Relaxed structures from a DFT study of an O vacancy in amorphous In-Zn oxide (In:Zn = 1:1)

They can include metastable forms and reference structures, such as a clean host or a free molecule. Learned potentials proposed many of the starting structures, and made any amorphous part.

A periodic cell (In36O89Zn36), relaxed in HSE06:
161
Lattice="12.6765 0 0 0 12.6765 0 0 0 12.6765" pbc="T T T"
O 11.922 4.873 0.04
O 11.527 9.159 0.15
Zn 12.513 10.902 0.082
Zn 1.788 1.767 0.526
O 8.656 5.012 0.614
Zn 7.06 10.29 0.807
In 1.117 5.293 0.903
O 0.911 7.449 0.895
O 5.667 6.603 1.015
In 4.38 4.95 1.151
Zn 10.431 5.059 1.436
Zn 7.645 6.457 1.397
O 3.475 9.833 1.403
O 9.69 0.371 1.62
Zn 11.66 0.969 1.627
Zn 2.45 8.206 1.745
O 8.92 9.697 1.73
O 4.929 1.189 1.802
Zn 11.931 8.076 1.78
O 12.257 11.727 1.804
In 4.026 11.881 1.803
O 2.336 0.422 1.859
O 7.524 2.404 1.94
O 10.916 3.093 1.868
O 1.787 3.264 1.861
O 6.181 11.326 2.137
O 10.482 6.818 2.244
Zn 6.761 0.61 2.309
O 3.351 6.496 2.469
In 10.342 11.128 2.473
Zn 9.39 2.161 2.642
Zn 3.413 2.337 2.655
Zn 5.209 7.362 2.716
O 0.403 5.524 2.791
O 4.795 3.902 2.935
Zn 1.026 12.423 3.009
O 7.503 7.011 3.249
In 0.097 3.44 3.281
In 9.257 8.305 3.346
O 11.252 9.288 3.254
Zn 6.787 3.444 3.419
O 12.459 1.349 3.541
O 1.742 8.532 3.586
Zn 11.391 6.152 3.932
O 5.066 8.789 3.916
Zn 3.255 9.672 3.945
O 3.967 11.532 4.046
In 1.905 6.357 4.11
In 6.372 10.526 4.083
O 6.763 0.097 4.281
O 11.124 4.274 4.269
Zn 0.189 9.527 4.332
O 8.559 2.631 4.369
O 10.273 11.99 4.367
O 3.417 1.869 4.52
O 8.273 9.77 4.614
O 0.844 11.385 4.617
Zn 4.552 4.622 4.796
O 1.369 4.216 4.912
O 6.51 4.609 4.946
In 4.893 0.613 4.983
O 9.816 7.061 5.016
In 7.913 6.159 5.18
O 0.092 6.757 5.218
In 11.9 0.306 5.314
O 3.725 6.292 5.439
In 8.065 1.099 5.67
In 10.072 3.524 5.774
In 9.543 10.881 5.941
In 2.14 2.672 5.972
In 4.77 8.196 5.989
O 2.993 9.435 6.008
O 5.962 10.082 6.104
In 2.417 11.532 6.072
O 1.15 0.818 6.197
O 12.547 9.157 6.236
O 10.203 1.523 6.262
Zn 11.159 7.78 6.268
O 6.279 1.997 6.442
Zn 0.3 5.184 6.367
O 6.755 7.386 6.402
O 3.913 3.61 6.693
O 8.672 4.776 6.683
Zn 1.571 8.265 6.771
Zn 7.675 9.056 6.771
Zn 6.853 3.92 6.864
O 8.084 12.112 6.927
O 4.335 12.554 6.862
O 11.073 11.913 7.055
O 11.459 4.301 7.218
O 9.59 9.174 7.152
O 1.656 6.207 7.459
Zn 12.203 10.455 7.55
In 3.656 5.511 7.655
In 6.079 11.371 7.674
O 1.293 11.403 7.833
In 4.715 1.977 7.882
O 1.296 2.958 7.889
O 4.468 7.524 8.009
O 5.855 5.025 8.13
Zn 9.981 5.49 8.118
O 11.383 7.021 8.114
In 9.923 0.663 8.235
In 1.06 0.797 8.331
In 6.527 7.077 8.549
O 8.488 2.132 8.645
O 6.729 9.438 8.655
O 1.694 8.636 8.753
O 8.595 6.755 8.944
Zn 0.541 7.03 8.863
O 3.055 1.365 8.981
In 12.286 3.492 8.981
In 10.103 8.315 9.123
O 11.784 1.395 9.163
Zn 3.59 8.649 9.304
O 11.781 9.927 9.391
O 6.138 12.172 9.54
O 5.552 2.373 9.72
Zn 7.185 1.172 9.822
O 3.542 4.877 9.756
In 1.234 10.419 9.767
O 10.68 4.524 9.852
O 9.112 12.437 9.933
Zn 9.258 3.179 10.034
O 3.441 10.589 9.966
In 5.681 4.408 10.24
Zn 10.446 11.044 10.232
In 2.242 3.262 10.277
O 1.222 12.518 10.308
O 9.118 9.573 10.405
In 7.193 10.535 10.455
In 3.352 12.673 10.498
O 6.254 6.472 10.557
O 7.786 4.248 10.742
O 0.719 6.674 10.753
Zn 12.285 0.683 11.013
Zn 2.738 6.311 10.995
Zn 11.61 5.828 11.074
In 8.407 6.212 11.082
O 10.285 7.21 11.099
O 3.739 7.954 11.188
O 3.109 1.906 11.727
O 9.661 2.338 11.828
O 1.346 10.003 11.835
O 11.148 11.987 11.776
O 7.132 1.298 11.902
Zn 0.429 8.264 11.866
Zn 5.73 7.674 11.982
O 5.891 9.632 11.977
In 3.727 9.952 11.999
In 9.179 0.274 12.143
O 8.204 11.136 12.224
O 4.273 12.124 12.284
In 5.102 1.604 12.403
O 5.551 3.726 12.444
In 9.532 8.954 12.398
O 2.805 5.059 12.477
O 7.915 7.678 12.549
Zn 11.298 3.052 12.556
In 7.743 3.247 12.649
O 12.611 1.629 12.67

A periodic cell (In36O89Zn36), relaxed in r2SCAN:
161
Lattice="12.6765 0 0 0 12.6765 0 0 0 12.6765" pbc="T T T"
O -0.001 1.489 0.113
O 11.891 4.94 0.09
Zn 12.526 10.929 0.08
O 11.544 9.181 0.167
Zn 1.84 1.763 0.55
O 8.681 5.022 0.601
Zn 7.063 10.295 0.819
In 1.121 5.285 0.879
O 0.913 7.445 0.889
O 5.677 6.588 1.014
In 4.371 4.932 1.188
Zn 10.444 5.013 1.444
Zn 7.66 6.441 1.394
O 3.477 9.816 1.425
O 9.68 0.372 1.622
Zn 11.637 0.982 1.668
O 4.954 1.197 1.728
Zn 2.463 8.181 1.723
O 8.898 9.693 1.72
O 10.972 3.062 1.826
Zn 11.938 8.075 1.79
O 12.273 11.711 1.823
In 4.049 11.873 1.784
O 7.532 2.413 1.941
O 1.869 3.248 1.905
O 2.4 0.487 1.998
O 6.18 11.348 2.137
O 10.471 6.819 2.227
Zn 6.757 0.629 2.334
O 3.379 6.498 2.487
In 10.329 11.13 2.458
Zn 9.415 2.192 2.612
Zn 3.462 2.259 2.713
Zn 5.275 7.394 2.701
O 0.427 5.508 2.793
O 4.753 3.831 2.995
Zn 1.016 12.41 3.021
O 7.464 7.016 3.235
In 0.101 3.425 3.267
In 9.23 8.314 3.335
O 11.238 9.292 3.265
Zn 6.804 3.417 3.451
O 12.469 1.34 3.564
O 1.703 8.532 3.553
Zn 11.391 6.164 3.896
O 5.052 8.803 3.902
Zn 3.233 9.648 3.878
In 1.909 6.367 4.105
In 6.296 10.613 4.126
O 3.919 11.504 4.058
O 11.105 4.288 4.231
O 6.619 0.158 4.308
O 8.559 2.628 4.342
Zn 0.183 9.553 4.325
O 10.233 12.018 4.349
O 8.225 9.78 4.613
O 0.822 11.418 4.665
In 4.623 0.855 4.814
Zn 4.576 4.677 4.781
O 1.361 4.189 4.945
O 6.514 4.612 4.949
O 9.813 7.063 4.998
In 7.907 6.17 5.173
O 0.083 6.762 5.198
In 11.875 0.318 5.325
O 3.72 6.283 5.456
In 8.013 1.08 5.635
In 10.046 3.514 5.735
In 9.541 10.859 5.913
In 4.765 8.2 5.975
O 2.969 9.389 5.978
In 2.496 11.498 6.045
O 5.935 10.066 6.128
O 1.16 0.912 6.219
In 2.078 2.756 6.162
O 12.538 9.144 6.22
O 10.175 1.515 6.266
Zn 11.126 7.798 6.251
Zn 0.252 5.23 6.367
O 6.75 7.391 6.41
O 6.393 2.093 6.546
O 3.92 3.567 6.663
O 8.683 4.8 6.688
Zn 1.552 8.244 6.761
Zn 7.663 9.074 6.763
O 4.374 12.595 6.782
Zn 6.895 3.951 6.922
O 8.087 12.106 6.942
O 11.075 11.886 7.037
O 9.587 9.151 7.141
O 11.461 4.268 7.165
O 1.647 6.188 7.445
Zn 12.223 10.446 7.529
In 3.671 5.519 7.649
In 6.056 11.403 7.664
O 1.323 11.379 7.793
In 4.795 1.91 7.863
O 4.465 7.531 8.013
O 1.319 3.006 8.143
O 5.836 5.042 8.143
Zn 9.949 5.516 8.092
O 11.39 7.002 8.079
In 9.848 0.595 8.214
In 1.038 0.735 8.351
In 6.524 7.121 8.569
O 8.481 2.123 8.681
O 1.682 8.616 8.741
O 6.738 9.495 8.664
O 3.084 1.328 8.93
O 8.587 6.784 8.944
Zn 0.534 7.008 8.861
In 12.089 3.395 8.951
O 11.74 1.276 9.121
In 10.128 8.315 9.126
Zn 3.578 8.62 9.308
O 11.786 9.936 9.373
O 6.006 12.243 9.553
O 3.5 4.877 9.747
Zn 7.17 1.194 9.831
O 5.487 2.38 9.788
O 10.568 4.597 9.802
In 1.237 10.407 9.768
O 3.453 10.536 9.936
O 9.008 12.361 9.922
Zn 9.259 3.16 10.06
In 2.4 3.142 10.174
Zn 10.45 11.049 10.225
In 5.674 4.434 10.269
O 1.277 12.513 10.308
O 9.132 9.574 10.412
In 3.476 12.612 10.424
In 7.225 10.603 10.452
O 6.258 6.481 10.57
O 7.778 4.234 10.738
O 0.427 3.335 10.77
O 0.726 6.671 10.751
Zn 12.358 0.727 11.037
Zn 2.722 6.306 11.008
Zn 11.636 5.773 11.052
In 8.453 6.193 11.076
O 10.337 7.215 11.092
O 3.745 7.93 11.194
O 3.113 1.862 11.711
O 11.172 12.005 11.736
O 9.774 2.361 11.824
O 1.352 9.993 11.843
O 7.179 1.313 11.878
Zn 0.401 8.256 11.861
Zn 5.768 7.684 11.997
O 5.905 9.64 11.983
In 3.725 9.925 12.004
In 9.217 0.298 12.141
O 8.21 11.161 12.25
In 5.128 1.623 12.345
O 4.269 12.086 12.28
Zn 11.57 3.056 12.384
In 9.544 8.944 12.4
O 5.563 3.744 12.463
O 2.824 5.04 12.47
O 7.922 7.661 12.544
In 7.786 3.248 12.655

A periodic cell (In36O89Zn36), relaxed in HSE06:
161
Lattice="12.6765 0 0 0 12.6765 0 0 0 12.6765" pbc="T T T"
O 12.663 1.522 0.024
In 7.749 3.227 0.117
Zn 12.534 10.894 0.069
O 11.734 4.955 0.194
O 11.555 9.139 0.171
Zn 1.817 1.775 0.527
Zn 7.078 10.335 0.816
In 1.031 5.245 0.875
O 0.913 7.406 0.887
O 5.67 6.628 0.992
In 4.352 4.989 1.144
O 3.464 9.813 1.368
Zn 7.631 6.383 1.458
O 9.785 0.278 1.571
Zn 11.727 0.931 1.633
O 8.353 4.613 1.627
O 8.926 9.686 1.644
O 4.886 1.173 1.68
Zn 2.448 8.185 1.714
Zn 10.356 4.882 1.771
Zn 11.938 8.02 1.783
O 12.342 11.677 1.819
In 3.99 11.864 1.756
O 7.557 2.141 1.941
O 11.007 2.944 1.877
O 1.778 3.246 1.877
O 2.367 0.489 1.959
O 6.111 11.292 2.161
O 10.454 6.808 2.258
Zn 6.632 0.553 2.377
In 10.394 11.098 2.433
O 3.423 6.554 2.513
Zn 9.445 1.973 2.596
Zn 3.449 2.294 2.669
Zn 5.287 7.47 2.676
O 0.459 5.513 2.825
O 4.684 3.869 2.866
Zn 1.045 12.415 3.059
Zn 7.239 3.62 3.228
O 11.243 9.276 3.24
In 0.102 3.417 3.295
O 7.438 7.148 3.26
In 9.232 8.347 3.314
O 1.695 8.548 3.538
O 12.496 1.336 3.597
O 5.027 8.846 3.917
Zn 3.209 9.669 3.897
Zn 11.45 6.237 3.951
O 11.045 4.355 4.128
In 1.944 6.383 4.083
In 6.298 10.607 4.145
O 3.816 11.542 4.064
O 8.657 2.578 4.313
Zn 0.177 9.571 4.314
O 10.289 11.996 4.322
O 6.557 0.127 4.358
Zn 4.702 4.836 4.519
O 8.242 9.826 4.592
O 0.813 11.421 4.689
In 4.576 0.864 4.818
O 6.609 4.634 4.787
O 1.33 4.133 4.968
O 9.825 7.118 4.994
In 7.927 6.225 5.147
O 0.182 6.786 5.233
In 11.884 0.324 5.332
O 3.762 6.249 5.429
In 7.964 1.127 5.62
In 10.083 3.526 5.684
In 9.53 10.919 5.898
In 4.749 8.212 5.964
O 2.954 9.387 5.983
O 5.932 10.072 6.136
In 2.483 11.504 6.053
O 1.182 0.899 6.231
In 2.116 2.731 6.166
O 12.506 9.175 6.205
O 10.184 1.547 6.273
Zn 11.085 7.866 6.269
Zn 0.314 5.226 6.38
O 6.744 7.415 6.375
O 6.409 2.127 6.584
O 8.703 4.812 6.614
Zn 1.509 8.234 6.725
O 3.896 3.513 6.807
Zn 6.888 3.991 6.845
Zn 7.667 9.093 6.759
O 4.378 12.606 6.79
O 8.082 12.15 6.905
O 11.064 11.926 7.033
O 11.481 4.277 7.13
O 9.583 9.22 7.142
O 1.687 6.154 7.481
Zn 12.21 10.484 7.515
In 3.704 5.485 7.64
In 6.073 11.429 7.639
O 1.317 11.386 7.8
In 4.799 1.896 7.894
Zn 9.982 5.523 8.03
O 4.452 7.524 7.978
O 1.303 2.961 8.145
O 5.88 5.061 8.132
O 11.389 7.027 8.056
In 9.856 0.651 8.211
In 1.042 0.741 8.352
In 6.501 7.147 8.509
O 1.657 8.617 8.709
O 6.749 9.489 8.654
O 8.511 2.162 8.757
O 8.594 6.845 8.824
In 12.094 3.42 8.941
Zn 0.534 6.997 8.855
O 3.086 1.307 8.969
O 11.752 1.316 9.138
In 10.153 8.364 9.105
Zn 3.546 8.611 9.276
O 11.76 9.943 9.356
O 6.077 12.23 9.515
In 1.225 10.388 9.749
Zn 7.177 1.197 9.837
O 5.517 2.419 9.778
O 10.541 4.595 9.762
O 3.547 4.87 9.765
O 3.438 10.536 9.935
O 9.075 12.377 9.901
In 2.392 3.164 10.147
Zn 9.242 3.185 10.162
In 5.718 4.44 10.279
Zn 10.426 11.026 10.259
O 1.228 12.489 10.297
In 7.21 10.588 10.442
O 6.296 6.499 10.499
O 9.112 9.529 10.491
In 3.373 12.607 10.474
O 0.455 3.578 10.736
O 0.714 6.665 10.743
In 8.478 6.281 10.865
Zn 12.294 0.682 11.012
O 7.85 4.327 10.98
Zn 2.697 6.285 11.001
O 10.386 7.195 11.002
Zn 11.664 5.691 11.07
O 3.752 7.913 11.155
O 3.103 1.879 11.694
O 1.342 9.97 11.804
O 11.153 11.973 11.766
O 7.151 1.374 11.855
O 9.719 2.379 11.921
Zn 0.418 8.233 11.863
Zn 5.745 7.634 11.961
O 5.951 9.569 11.982
In 3.768 9.902 11.97
In 9.197 0.307 12.138
O 8.069 11.288 12.205
In 5.119 1.643 12.326
O 4.251 12.057 12.256
In 9.594 8.796 12.416
Zn 11.497 3.065 12.502
O 5.55 3.765 12.453
O 2.768 5.086 12.511
O 8.07 7.414 12.571
